Relaxed structures: Fm-3m MnO(100) on P42/mnm SnO2(100)

3 cells of MnO(100) on 4 of SnO2(100), with [011] along [001]; the film is strained by +2.9% and +2.0% in the plane and −2.7% along its normal. The learned potential PET-MAD placed the film on the substrate, for up to three pairs of terminations. DFT then relaxed up to 6 Å on each side of the interface, with the rest of the substrate held and the rest of the film rigid, and the same atoms of each slab alone.

The interface (54 Mn, 118 O and 32 Sn atoms), relaxed in r2SCAN+rVV10:
204
Lattice="3.2048 0 0 0 19.0078 0 0 0 51.2" pbc="T T F"
O 3.204 1.725 6.795
O 3.204 6.477 6.795
O 3.204 11.229 6.795
O 3.204 15.981 6.795
Sn 1.601 2.321 7.829
Sn 1.601 7.073 7.829
Sn 1.601 11.825 7.829
Sn 1.601 16.577 7.829
O 0 3.425 8.688
O 0 8.177 8.688
O 0 12.929 8.688
O 0 17.681 8.688
O 1.601 0.973 9.346
O 1.601 5.725 9.346
O 1.601 10.477 9.346
O 1.601 15.229 9.346
Sn 3.203 0.005 10.231
Sn 3.203 4.757 10.231
Sn 3.203 9.509 10.231
Sn 3.203 14.261 10.231
O 1.601 3.822 11.139
O 1.601 8.574 11.139
O 1.601 13.326 11.139
O 1.601 18.078 11.139
O 0 1.451 11.69
O 0 6.203 11.69
O 0 10.955 11.69
O 0 15.707 11.69
Sn 1.602 2.376 12.603
Sn 1.602 7.128 12.603
Sn 1.602 11.88 12.603
Sn 1.602 16.632 12.603
O 0 3.3 13.526
O 0 8.052 13.526
O 0 12.803 13.526
O 0 17.555 13.526
O 1.602 0.923 14.055
O 1.602 5.676 14.055
O 1.602 10.427 14.055
O 1.602 15.179 14.055
Sn 0 0 14.979
Sn 0 4.752 14.979
Sn 0 9.504 14.979
Sn 0 14.256 14.979
O 1.602 3.828 15.902
O 1.602 8.58 15.902
O 1.602 13.332 15.902
O 1.602 18.084 15.902
O 0 1.452 16.431
O 0 6.204 16.431
O 0 10.956 16.431
O 0 15.708 16.431
Sn 1.602 2.376 17.355
Sn 1.602 7.128 17.355
Sn 1.602 11.88 17.355
Sn 1.602 16.632 17.355
O 0 3.3 18.278
O 0 8.052 18.278
O 0 12.803 18.278
O 0 17.555 18.278
O 1.602 0.923 18.807
O 1.602 5.676 18.807
O 1.602 10.427 18.807
O 1.602 15.179 18.807
Sn 0 0 19.731
Sn 0 4.752 19.731
Sn 0 9.504 19.731
Sn 0 14.256 19.731
O 1.603 3.825 20.623
O 1.602 13.329 20.622
O 1.603 8.55 20.675
O 1.603 18.055 20.676
O 0 1.43 21.22
O 0 6.138 21.239
O 3.204 10.934 21.219
O 0 15.642 21.239
Sn 1.603 2.422 22.087
Sn 1.603 7.057 22.126
Sn 1.602 11.926 22.087
Sn 1.603 16.561 22.126
O 0 3.372 22.969
O 0.001 8.023 23.021
O 3.204 12.876 22.968
O 0 17.528 23.02
O 1.603 1.03 23.617
O 1.603 10.534 23.617
O 1.603 5.736 23.739
O 1.603 15.24 23.739
Sn 0 9.478 24.378
Sn 0 18.982 24.378
Sn 0 4.653 24.584
Sn 0.001 14.158 24.584
O 1.603 3.573 25.334
O 1.603 13.077 25.334
O 1.603 8.749 25.456
O 1.603 18.253 25.456
O 0 15.204 26.35
O 0.001 5.7 26.35
Mn 1.603 6.795 26.841
Mn 1.603 16.299 26.841
Mn 1.603 2.842 27.138
Mn 1.603 12.346 27.138
O 0.001 1.502 27.298
O 0.001 11.006 27.298
Mn 1.603 9.488 27.428
Mn 1.603 18.992 27.428
O 0.001 8 27.553
O 0.001 17.503 27.553
O 1.603 3.343 29.213
O 1.603 12.847 29.213
Mn 0.001 4.864 29.342
Mn 0.001 14.368 29.342
Mn 0.001 1.654 29.424
O 1.603 6.291 29.422
Mn 0.001 11.158 29.424
O 1.603 15.795 29.422
O 1.603 0.176 29.541
Mn 0 7.859 29.518
O 1.603 9.68 29.541
Mn 0 17.363 29.518
Mn 1.603 3.316 31.519
O 0.001 4.845 31.535
Mn 1.603 12.82 31.519
O 0.001 14.348 31.535
Mn 1.603 0.135 31.576
O 0.001 1.794 31.562
Mn 1.603 6.418 31.562
O 0.001 8.011 31.582
Mn 1.603 9.639 31.576
O 0.001 11.297 31.562
Mn 1.603 15.921 31.562
O 0.001 17.515 31.582
O 1.603 0.187 33.698
Mn 0.001 1.771 33.698
O 1.603 3.355 33.698
Mn 0.001 4.939 33.698
O 1.603 6.523 33.698
Mn 0.001 8.107 33.698
O 1.603 9.691 33.698
Mn 0.001 11.275 33.698
O 1.603 12.859 33.698
Mn 0.001 14.443 33.698
O 1.603 16.027 33.698
Mn 0.001 17.611 33.698
Mn 1.603 0.252 35.837
O 0.001 1.835 35.837
Mn 1.603 3.419 35.837
O 0.001 5.003 35.837
Mn 1.603 6.588 35.837
O 0.001 8.171 35.837
Mn 1.603 9.755 35.837
O 0.001 11.339 35.837
Mn 1.603 12.923 35.837
O 0.001 14.507 35.837
Mn 1.603 16.091 35.837
O 0.001 17.675 35.837
O 1.603 0.316 37.975
Mn 0.001 1.9 37.975
O 1.603 3.484 37.975
Mn 0.001 5.068 37.975
O 1.603 6.652 37.975
Mn 0.001 8.236 37.975
O 1.603 9.82 37.975
Mn 0.001 11.404 37.975
O 1.603 12.988 37.975
Mn 0.001 14.572 37.975
O 1.603 16.156 37.975
Mn 0.001 17.74 37.975
Mn 1.603 0.381 40.114
O 0.001 1.965 40.114
Mn 1.603 3.549 40.114
O 0.001 5.133 40.114
Mn 1.603 6.717 40.114
O 0.001 8.301 40.114
Mn 1.603 9.885 40.114
O 0.001 11.469 40.114
Mn 1.603 13.053 40.114
O 0.001 14.637 40.114
Mn 1.603 16.221 40.114
O 0.001 17.805 40.114
O 1.603 0.445 42.253
Mn 0.001 2.029 42.253
O 1.603 3.613 42.253
Mn 0.001 5.197 42.253
O 1.603 6.781 42.253
Mn 0.001 8.365 42.253
O 1.603 9.949 42.253
Mn 0.001 11.533 42.253
O 1.603 13.117 42.253
Mn 0.001 14.701 42.253
O 1.603 16.285 42.253
Mn 0.001 17.869 42.253
Mn 1.603 0.51 44.392
O 0.001 2.094 44.392
Mn 1.603 3.678 44.392
O 0.001 5.262 44.392
Mn 1.603 6.846 44.392
O 0.001 8.43 44.392
Mn 1.603 10.014 44.392
O 0.001 11.598 44.392
Mn 1.603 13.182 44.392
O 0.001 14.766 44.392
Mn 1.603 16.35 44.392
O 0.001 17.934 44.392

The strained slab of Fm-3m MnO(100) alone (54 Mn and 54 O atoms), relaxed in r2SCAN+rVV10:
108
Lattice="3.2048 0 0 0 19.0078 0 0 0 30.24" pbc="T T F"
O 0.002 1.559 6.567
Mn 1.605 3.117 6.579
O 0.002 4.727 6.567
Mn 1.605 6.285 6.579
O 0.002 7.895 6.567
Mn 1.605 9.453 6.579
O 0.002 11.063 6.567
Mn 1.605 12.621 6.579
O 0.002 14.231 6.567
Mn 1.605 15.789 6.579
O 0.002 17.399 6.567
Mn 1.605 18.957 6.579
O 1.605 0.029 8.7
Mn 0.002 1.611 8.692
O 1.605 3.196 8.7
Mn 0.002 4.778 8.692
O 1.605 6.364 8.7
Mn 0.002 7.946 8.692
O 1.605 9.533 8.7
Mn 0.002 11.114 8.692
O 1.605 12.7 8.7
Mn 0.002 14.282 8.692
O 1.605 15.868 8.7
Mn 0.002 17.45 8.692
Mn 1.605 0.093 10.839
O 0.002 1.675 10.84
Mn 1.605 3.261 10.839
O 0.002 4.843 10.84
Mn 1.605 6.428 10.839
O 0.002 8.011 10.84
Mn 1.605 9.597 10.839
O 0.002 11.179 10.84
Mn 1.605 12.764 10.839
O 0.002 14.347 10.84
Mn 1.605 15.932 10.839
O 0.002 17.515 10.84
O 1.605 0.156 12.981
Mn 0.002 1.74 12.981
O 1.605 3.324 12.981
Mn 0.002 4.908 12.981
O 1.605 6.492 12.981
Mn 0.002 8.076 12.981
O 1.605 9.66 12.981
Mn 0.002 11.244 12.981
O 1.605 12.828 12.981
Mn 0.002 14.412 12.981
O 1.605 15.996 12.981
Mn 0.002 17.58 12.981
Mn 1.605 0.221 15.12
O 0.002 1.805 15.12
Mn 1.605 3.389 15.12
O 0.002 4.973 15.12
Mn 1.605 6.557 15.12
O 0.002 8.141 15.12
Mn 1.605 9.725 15.12
O 0.002 11.309 15.12
Mn 1.605 12.893 15.12
O 0.002 14.477 15.12
Mn 1.605 16.061 15.12
O 0.002 17.645 15.12
O 1.605 0.285 17.259
Mn 0.002 1.869 17.259
O 1.605 3.453 17.259
Mn 0.002 5.037 17.259
O 1.605 6.621 17.259
Mn 0.002 8.205 17.259
O 1.605 9.789 17.259
Mn 0.002 11.373 17.259
O 1.605 12.957 17.259
Mn 0.002 14.541 17.259
O 1.605 16.125 17.259
Mn 0.002 17.709 17.259
Mn 1.605 0.35 19.398
O 0.002 1.934 19.398
Mn 1.605 3.518 19.398
O 0.002 5.102 19.398
Mn 1.605 6.686 19.398
O 0.002 8.27 19.398
Mn 1.605 9.854 19.398
O 0.002 11.438 19.398
Mn 1.605 13.022 19.398
O 0.002 14.606 19.398
Mn 1.605 16.19 19.398
O 0.002 17.774 19.398
O 1.605 0.415 21.537
Mn 0.002 1.998 21.537
O 1.605 3.583 21.537
Mn 0.002 5.166 21.537
O 1.605 6.75 21.537
Mn 0.002 8.335 21.537
O 1.605 9.918 21.537
Mn 0.002 11.502 21.537
O 1.605 13.086 21.537
Mn 0.002 14.67 21.537
O 1.605 16.254 21.537
Mn 0.002 17.838 21.537
Mn 1.605 0.479 23.676
O 0.002 2.063 23.676
Mn 1.605 3.647 23.676
O 0.002 5.231 23.676
Mn 1.605 6.815 23.676
O 0.002 8.399 23.676
Mn 1.605 9.983 23.676
O 0.002 11.567 23.676
Mn 1.605 13.151 23.676
O 0.002 14.735 23.676
Mn 1.605 16.319 23.676
O 0.002 17.903 23.676
